Relaxed surfaces of Hf2ZnN (Cmcm)

Miller indices refer to the conventional cell with roughly a = 3.2 Å, b = 17.1 Å, c = 4.4 Å. A slab's termination, or an adsorbate's site, needn't be the most stable one. Unless it was free, the lattice is the bulk crystal's, which may come from another functional.

A (150) slab (16 Hf, 8 N and 8 Zn atoms), relaxed in RPBE:
32
Lattice="4.4429 0 0 0 11.8572 0 0 0 23.035" pbc="T T F"
Zn 1.111 4.816 7.631
N 3.332 0.826 7.768
Hf 1.111 0.702 7.931
N 1.111 10.325 7.888
Hf 3.332 2.999 7.973
Hf 1.111 8.116 8.158
Hf 3.332 10.497 8.172
Zn 3.332 6.042 8.342
Zn 1.111 2.879 9.81
Hf 3.332 0.88 10.243
N 1.111 8.104 10.316
Hf 1.111 10.396 10.288
Hf 1.111 5.819 10.426
Hf 3.332 8.184 10.432
N 3.332 10.463 10.378
Zn 3.332 3.854 10.783
Zn 1.111 0.621 12.252
Hf 1.111 8.148 12.603
Hf 3.332 10.513 12.609
N 1.111 5.869 12.657
Hf 3.332 5.936 12.747
N 3.332 8.228 12.719
Hf 1.111 3.594 12.792
Zn 3.332 1.596 13.225
Zn 1.111 10.29 14.693
Hf 1.111 5.835 14.863
Hf 3.332 8.216 14.877
Hf 1.111 1.476 15.062
Hf 3.332 3.773 15.104
N 3.332 6.007 15.147
N 1.111 3.649 15.267
Zn 3.332 11.516 15.404

A (150) slab with N added as an adsorbate (32 Hf, 17 N and 16 Zn atoms), relaxed in RPBE with the first 32 atoms held:
65
Lattice="8.8857 0 0 0 11.8572 0 0 0 23.035" pbc="T T F"
Zn 1.111 4.816 6.381
Zn 5.554 4.816 6.381
N 3.332 0.826 6.518
N 7.775 0.826 6.518
N 1.111 10.325 6.638
N 5.554 10.325 6.638
Hf 1.111 0.702 6.681
Hf 5.554 0.702 6.681
Hf 3.332 2.999 6.723
Hf 7.775 2.999 6.723
Hf 1.111 8.116 6.908
Hf 5.554 8.116 6.908
Hf 3.332 10.497 6.922
Hf 7.775 10.497 6.922
Zn 3.332 6.042 7.092
Zn 7.775 6.042 7.092
Zn 1.111 2.879 8.56
Zn 5.554 2.879 8.56
Hf 3.332 0.88 8.993
Hf 7.775 0.88 8.993
Hf 1.111 10.396 9.038
Hf 5.554 10.396 9.038
N 1.111 8.104 9.066
N 5.554 8.104 9.066
N 3.332 10.463 9.128
N 7.775 10.463 9.128
Hf 1.111 5.819 9.176
Hf 5.554 5.819 9.176
Hf 3.332 8.184 9.182
Hf 7.775 8.184 9.182
Zn 3.332 3.854 9.533
Zn 7.775 3.854 9.533
Zn 1.108 0.579 11.104
Zn 5.556 0.579 11.105
Hf 7.775 10.495 11.346
N 1.107 5.861 11.418
N 5.557 5.861 11.418
Hf 1.115 8.137 11.354
Hf 5.549 8.137 11.354
Hf 3.332 10.496 11.362
Hf 1.127 3.598 11.524
Hf 5.537 3.598 11.524
Hf 3.332 5.943 11.497
Hf 7.775 5.952 11.499
N 3.332 8.23 11.474
N 7.775 8.229 11.47
Zn 7.775 1.776 11.706
Zn 3.332 1.615 11.964
Zn 1.149 10.307 13.441
Zn 5.516 10.307 13.44
Hf 1.099 5.834 13.621
Hf 5.565 5.834 13.621
Hf 3.332 8.193 13.641
Hf 7.775 8.231 13.638
Hf 0.94 1.49 13.901
Hf 5.724 1.49 13.902
Hf 7.775 3.71 13.862
Hf 3.332 3.751 13.856
N 3.332 5.987 13.899
N 7.775 6.037 13.904
N 1.123 3.661 13.98
N 5.541 3.661 13.98
Zn 3.332 11.632 14.149
Zn 7.775 11.242 14.232
N 7.775 1.541 14.427

A (150) slab with N added as an adsorbate (32 Hf, 17 N and 16 Zn atoms), relaxed in RPBE with the first 32 atoms held:
65
Lattice="8.8857 0 0 0 11.8572 0 0 0 23.035" pbc="T T F"
Zn 1.111 4.816 6.381
Zn 5.554 4.816 6.381
N 3.332 0.826 6.518
N 7.775 0.826 6.518
N 1.111 10.325 6.638
N 5.554 10.325 6.638
Hf 1.111 0.702 6.681
Hf 5.554 0.702 6.681
Hf 3.332 2.999 6.723
Hf 7.775 2.999 6.723
Hf 1.111 8.116 6.908
Hf 5.554 8.116 6.908
Hf 3.332 10.497 6.922
Hf 7.775 10.497 6.922
Zn 3.332 6.042 7.092
Zn 7.775 6.042 7.092
Zn 1.111 2.879 8.56
Zn 5.554 2.879 8.56
Hf 3.332 0.88 8.993
Hf 7.775 0.88 8.993
Hf 1.111 10.396 9.038
Hf 5.554 10.396 9.038
N 1.111 8.104 9.066
N 5.554 8.104 9.066
N 3.332 10.463 9.128
N 7.775 10.463 9.128
Hf 1.111 5.819 9.176
Hf 5.554 5.819 9.176
Hf 3.332 8.184 9.182
Hf 7.775 8.184 9.182
Zn 3.332 3.854 9.533
Zn 7.775 3.854 9.533
Zn 1.111 0.646 10.964
Zn 5.554 0.678 10.954
Hf 5.554 8.161 11.346
N 1.111 5.897 11.427
N 5.554 5.89 11.431
Hf 1.111 8.164 11.367
Hf 3.399 10.549 11.35
Hf 7.708 10.549 11.35
Hf 1.111 3.589 11.526
Hf 5.554 3.604 11.538
Hf 3.34 5.918 11.484
Hf 7.767 5.918 11.484
N 3.326 8.226 11.487
N 7.782 8.226 11.487
Zn 3.332 1.608 11.964
Zn 7.775 1.608 11.964
Zn 1.111 10.484 13.393
Zn 5.554 10.254 13.506
Hf 5.554 5.842 13.628
Hf 1.111 5.877 13.608
Hf 3.239 8.212 13.635
Hf 7.868 8.212 13.635
N 1.111 8.104 13.745
Hf 1.111 1.5 13.794
Hf 5.554 1.486 13.79
Hf 3.327 3.78 13.841
Hf 7.78 3.78 13.841
N 3.344 6.018 13.869
N 7.763 6.018 13.869
N 1.111 3.662 14.044
N 5.554 3.669 14.005
Zn 3.349 11.541 14.163
Zn 7.758 11.541 14.163

A (010) slab with CO added as an adsorbate (1 C, 8 Hf, 4 N, 1 O and 4 Zn atoms), relaxed in RPBE with the first 8 atoms held:
18
Lattice="3.2575 4.4429 0 -3.2575 4.4429 0 0 0 22.2609" pbc="T T F"
Zn 0 1.111 6.259
Zn 0 5.554 6.259
Hf -1.629 3.332 7.428
Hf 1.629 3.332 7.428
N 0 3.332 8.997
N 0 7.775 8.997
Hf 0 1.111 9.163
Hf 0 5.554 9.163
Hf -1.629 3.332 10.583
Hf 1.629 3.332 10.583
N -1.635 5.554 10.762
N 1.634 5.554 10.762
Hf 0 5.551 12.28
Hf 0 1.116 12.49
Zn -1.641 3.331 13.477
Zn 1.633 3.334 13.477
C 0.005 1.122 14.708
O 0.008 1.125 15.879

A (010) slab with CO added as an adsorbate (1 C, 8 Hf, 4 N, 1 O and 4 Zn atoms), relaxed in RPBE with the first 8 atoms held:
18
Lattice="3.2575 4.4429 0 -3.2575 4.4429 0 0 0 22.2609" pbc="T T F"
Zn 0 1.111 6.259
Zn 0 5.554 6.259
Hf -1.629 3.332 7.428
Hf 1.629 3.332 7.428
N 0 3.332 8.997
N 0 7.775 8.997
Hf 0 1.111 9.163
Hf 0 5.554 9.163
Hf -1.637 3.323 10.556
Hf 1.62 3.343 10.556
N -1.629 5.555 10.735
N 1.633 5.555 10.741
Hf 0.012 1.106 12.392
Hf -0.047 5.553 12.483
Zn -1.487 3.253 13.503
Zn 1.762 3.407 13.502
C -1.536 5.554 13.966
O 0.536 1.108 14.526

A (150) slab with H added as an adsorbate (1 H, 32 Hf, 16 N and 16 Zn atoms), relaxed in RPBE with the first 32 atoms held:
65
Lattice="8.8857 0 0 0 11.8572 0 0 0 23.035" pbc="T T F"
Zn 1.111 4.816 6.381
Zn 5.554 4.816 6.381
N 3.332 0.826 6.518
N 7.775 0.826 6.518
N 1.111 10.325 6.638
N 5.554 10.325 6.638
Hf 1.111 0.702 6.681
Hf 5.554 0.702 6.681
Hf 3.332 2.999 6.723
Hf 7.775 2.999 6.723
Hf 1.111 8.116 6.908
Hf 5.554 8.116 6.908
Hf 3.332 10.497 6.922
Hf 7.775 10.497 6.922
Zn 3.332 6.042 7.092
Zn 7.775 6.042 7.092
Zn 1.111 2.879 8.56
Zn 5.554 2.879 8.56
Hf 3.332 0.88 8.993
Hf 7.775 0.88 8.993
Hf 1.111 10.396 9.038
Hf 5.554 10.396 9.038
N 1.111 8.104 9.066
N 5.554 8.104 9.066
N 3.332 10.463 9.128
N 7.775 10.463 9.128
Hf 1.111 5.819 9.176
Hf 5.554 5.819 9.176
Hf 3.332 8.184 9.182
Hf 7.775 8.184 9.182
Zn 3.332 3.854 9.533
Zn 7.775 3.854 9.533
Zn 1.097 0.61 11.048
Zn 5.568 0.61 11.048
Hf 1.106 8.148 11.347
Hf 5.558 8.148 11.347
N 1.112 5.867 11.413
N 5.553 5.867 11.413
Hf 3.332 10.534 11.361
Hf 7.775 10.499 11.363
Hf 1.107 3.593 11.545
Hf 5.558 3.593 11.546
Hf 3.332 5.948 11.49
Hf 7.775 5.935 11.489
N 3.332 8.237 11.469
N 7.775 8.219 11.46
Zn 3.332 1.66 11.871
Zn 7.775 1.61 11.986
Zn 1.06 10.291 13.438
Zn 5.604 10.292 13.437
Hf 1.102 5.849 13.614
Hf 5.562 5.849 13.614
Hf 3.332 8.239 13.62
Hf 7.775 8.204 13.62
Hf 1.323 1.489 13.866
Hf 5.342 1.489 13.866
Hf 7.775 3.737 13.867
Hf 3.332 3.841 13.863
N 7.775 5.982 13.895
N 3.332 6.058 13.887
N 1.112 3.681 14.001
N 5.552 3.681 14.002
Zn 3.332 11.246 14.139
Zn 7.775 11.693 14.123
H 3.331 2.019 14.793

A (150) slab with H added as an adsorbate (1 H, 32 Hf, 16 N and 16 Zn atoms), relaxed in RPBE with the first 32 atoms held:
65
Lattice="8.8857 0 0 0 11.8572 0 0 0 23.035" pbc="T T F"
Zn 1.111 4.816 6.381
Zn 5.554 4.816 6.381
N 3.332 0.826 6.518
N 7.775 0.826 6.518
N 1.111 10.325 6.638
N 5.554 10.325 6.638
Hf 1.111 0.702 6.681
Hf 5.554 0.702 6.681
Hf 3.332 2.999 6.723
Hf 7.775 2.999 6.723
Hf 1.111 8.116 6.908
Hf 5.554 8.116 6.908
Hf 3.332 10.497 6.922
Hf 7.775 10.497 6.922
Zn 3.332 6.042 7.092
Zn 7.775 6.042 7.092
Zn 1.111 2.879 8.56
Zn 5.554 2.879 8.56
Hf 3.332 0.88 8.993
Hf 7.775 0.88 8.993
Hf 1.111 10.396 9.038
Hf 5.554 10.396 9.038
N 1.111 8.104 9.066
N 5.554 8.104 9.066
N 3.332 10.463 9.128
N 7.775 10.463 9.128
Hf 1.111 5.819 9.176
Hf 5.554 5.819 9.176
Hf 3.332 8.184 9.182
Hf 7.775 8.184 9.182
Zn 3.332 3.854 9.533
Zn 7.775 3.854 9.533
Zn 5.554 0.664 10.961
Zn 1.111 0.566 11.051
Hf 1.111 8.12 11.307
N 1.111 5.835 11.411
N 5.554 5.882 11.44
Hf 5.554 8.151 11.357
Hf 3.381 10.516 11.352
Hf 7.727 10.516 11.352
Hf 1.111 3.579 11.523
Hf 5.553 3.609 11.543
Hf 3.334 5.935 11.511
Hf 7.773 5.935 11.511
N 3.326 8.235 11.492
N 7.781 8.236 11.489
Zn 3.337 1.601 11.965
Zn 7.771 1.603 11.963
Zn 1.112 10.414 13.283
Hf 1.111 5.843 13.649
Hf 5.554 5.859 13.642
Zn 5.553 10.164 13.553
Hf 3.15 8.205 13.655
Hf 7.956 8.209 13.652
Hf 1.11 1.484 13.821
Hf 5.555 1.483 13.799
Hf 3.342 3.775 13.85
Hf 7.766 3.776 13.851
N 3.34 6 13.894
N 7.767 6.002 13.897
N 1.11 3.646 13.987
N 5.554 3.678 14.014
Zn 7.75 11.506 14.15
Zn 3.358 11.512 14.151
H 1.121 7.654 14.646

A (150) slab with H added as an adsorbate (1 H, 32 Hf, 16 N and 16 Zn atoms), relaxed in RPBE with the first 32 atoms held:
65
Lattice="8.8857 0 0 0 11.8572 0 0 0 23.035" pbc="T T F"
Zn 1.111 4.816 6.381
Zn 5.554 4.816 6.381
N 3.332 0.826 6.518
N 7.775 0.826 6.518
N 1.111 10.325 6.638
N 5.554 10.325 6.638
Hf 1.111 0.702 6.681
Hf 5.554 0.702 6.681
Hf 3.332 2.999 6.723
Hf 7.775 2.999 6.723
Hf 1.111 8.116 6.908
Hf 5.554 8.116 6.908
Hf 3.332 10.497 6.922
Hf 7.775 10.497 6.922
Zn 3.332 6.042 7.092
Zn 7.775 6.042 7.092
Zn 1.111 2.879 8.56
Zn 5.554 2.879 8.56
Hf 3.332 0.88 8.993
Hf 7.775 0.88 8.993
Hf 1.111 10.396 9.038
Hf 5.554 10.396 9.038
N 1.111 8.104 9.066
N 5.554 8.104 9.066
N 3.332 10.463 9.128
N 7.775 10.463 9.128
Hf 1.111 5.819 9.176
Hf 5.554 5.819 9.176
Hf 3.332 8.184 9.182
Hf 7.775 8.184 9.182
Zn 3.332 3.854 9.533
Zn 7.775 3.854 9.533
Zn 1.112 0.676 10.929
Zn 5.548 0.607 10.999
Hf 5.551 8.15 11.343
N 1.111 5.863 11.405
N 5.547 5.873 11.415
Hf 1.116 8.137 11.357
Hf 3.291 10.504 11.37
Hf 7.808 10.515 11.354
Hf 1.102 3.59 11.524
Hf 5.563 3.593 11.53
Hf 3.335 5.935 11.494
Hf 7.771 5.931 11.493
N 3.338 8.223 11.483
N 7.782 8.235 11.477
Zn 3.337 1.62 11.931
Zn 7.774 1.582 11.963
Zn 5.558 10.311 13.404
Hf 1.109 5.815 13.597
Hf 5.552 5.816 13.618
Hf 7.739 8.194 13.62
Zn 1.16 10.201 13.648
Hf 3.267 8.215 13.684
Hf 1.093 1.464 13.764
Hf 5.588 1.475 13.797
Hf 3.332 3.752 13.845
Hf 7.78 3.758 13.849
N 3.327 5.984 13.877
N 7.772 5.995 13.896
N 1.114 3.631 14.005
N 5.557 3.641 14.01
Zn 3.376 11.597 14.118
Zn 7.794 11.498 14.179
H 2.243 9.258 14.999

A (150) slab with S added as an adsorbate (32 Hf, 16 N, 1 S and 16 Zn atoms), relaxed in RPBE with the first 32 atoms held:
65
Lattice="8.8857 0 0 0 11.8572 0 0 0 23.035" pbc="T T F"
Zn 1.111 4.816 6.381
Zn 5.554 4.816 6.381
N 3.332 0.826 6.518
N 7.775 0.826 6.518
N 1.111 10.325 6.638
N 5.554 10.325 6.638
Hf 1.111 0.702 6.681
Hf 5.554 0.702 6.681
Hf 3.332 2.999 6.723
Hf 7.775 2.999 6.723
Hf 1.111 8.116 6.908
Hf 5.554 8.116 6.908
Hf 3.332 10.497 6.922
Hf 7.775 10.497 6.922
Zn 3.332 6.042 7.092
Zn 7.775 6.042 7.092
Zn 1.111 2.879 8.56
Zn 5.554 2.879 8.56
Hf 3.332 0.88 8.993
Hf 7.775 0.88 8.993
Hf 1.111 10.396 9.038
Hf 5.554 10.396 9.038
N 1.111 8.104 9.066
N 5.554 8.104 9.066
N 3.332 10.463 9.128
N 7.775 10.463 9.128
Hf 1.111 5.819 9.176
Hf 5.554 5.819 9.176
Hf 3.332 8.184 9.182
Hf 7.775 8.184 9.182
Zn 3.332 3.854 9.533
Zn 7.775 3.854 9.533
Zn 1.104 0.622 11.03
Zn 5.56 0.622 11.03
Hf 1.108 8.138 11.347
Hf 5.557 8.138 11.347
N 1.114 5.855 11.409
N 5.551 5.855 11.409
Hf 3.332 10.514 11.355
Hf 7.775 10.503 11.356
Hf 1.137 3.591 11.539
Hf 5.528 3.591 11.539
Hf 3.332 5.946 11.495
Hf 7.775 5.934 11.485
N 3.332 8.238 11.471
N 7.775 8.226 11.467
Zn 3.332 1.618 11.916
Zn 7.775 1.588 11.996
Zn 1.063 10.274 13.437
Zn 5.602 10.273 13.437
Hf 1.109 5.842 13.611
Hf 5.555 5.842 13.611
Hf 3.332 8.208 13.632
Hf 7.775 8.209 13.628
Hf 1.181 1.483 13.907
Hf 5.484 1.483 13.906
Hf 3.332 3.781 13.914
Hf 7.775 3.768 13.85
N 3.332 6.026 13.903
N 7.775 5.995 13.885
N 1.09 3.677 13.965
N 5.575 3.677 13.965
Zn 3.332 11.253 14.101
Zn 7.775 11.573 14.144
S 3.332 1.588 15.402

A (150) slab with S added as an adsorbate (32 Hf, 16 N, 1 S and 16 Zn atoms), relaxed in RPBE with the first 32 atoms held:
65
Lattice="8.8857 0 0 0 11.8572 0 0 0 23.035" pbc="T T F"
Zn 1.111 4.816 6.381
Zn 5.554 4.816 6.381
N 3.332 0.826 6.518
N 7.775 0.826 6.518
N 1.111 10.325 6.638
N 5.554 10.325 6.638
Hf 1.111 0.702 6.681
Hf 5.554 0.702 6.681
Hf 3.332 2.999 6.723
Hf 7.775 2.999 6.723
Hf 1.111 8.116 6.908
Hf 5.554 8.116 6.908
Hf 3.332 10.497 6.922
Hf 7.775 10.497 6.922
Zn 3.332 6.042 7.092
Zn 7.775 6.042 7.092
Zn 1.111 2.879 8.56
Zn 5.554 2.879 8.56
Hf 3.332 0.88 8.993
Hf 7.775 0.88 8.993
Hf 1.111 10.396 9.038
Hf 5.554 10.396 9.038
N 1.111 8.104 9.066
N 5.554 8.104 9.066
N 3.332 10.463 9.128
N 7.775 10.463 9.128
Hf 1.111 5.819 9.176
Hf 5.554 5.819 9.176
Hf 3.332 8.184 9.182
Hf 7.775 8.184 9.182
Zn 3.332 3.854 9.533
Zn 7.775 3.854 9.533
Zn 1.111 0.616 11.003
Zn 5.553 0.658 10.955
Hf 1.111 8.11 11.323
N 1.111 5.842 11.433
N 5.553 5.881 11.434
Hf 5.554 8.147 11.355
Hf 3.363 10.504 11.365
Hf 7.744 10.504 11.365
Hf 1.111 3.602 11.517
Hf 5.553 3.604 11.524
Hf 3.332 5.936 11.502
Hf 7.775 5.936 11.502
N 3.333 8.23 11.495
N 7.774 8.23 11.495
Zn 3.335 1.603 11.946
Zn 7.772 1.603 11.946
Zn 1.111 10.44 13.266
Zn 5.553 10.213 13.539
Hf 5.553 5.842 13.629
Hf 1.111 5.868 13.716
Hf 3.163 8.207 13.709
Hf 7.943 8.206 13.709
Hf 1.111 1.491 13.79
Hf 5.553 1.482 13.781
Hf 3.338 3.772 13.83
Hf 7.769 3.772 13.83
N 3.358 5.992 13.85
N 7.748 5.992 13.85
N 1.111 3.654 13.979
N 5.553 3.671 13.987
Zn 3.35 11.558 14.14
Zn 7.757 11.557 14.139
S 1.111 7.902 15.32
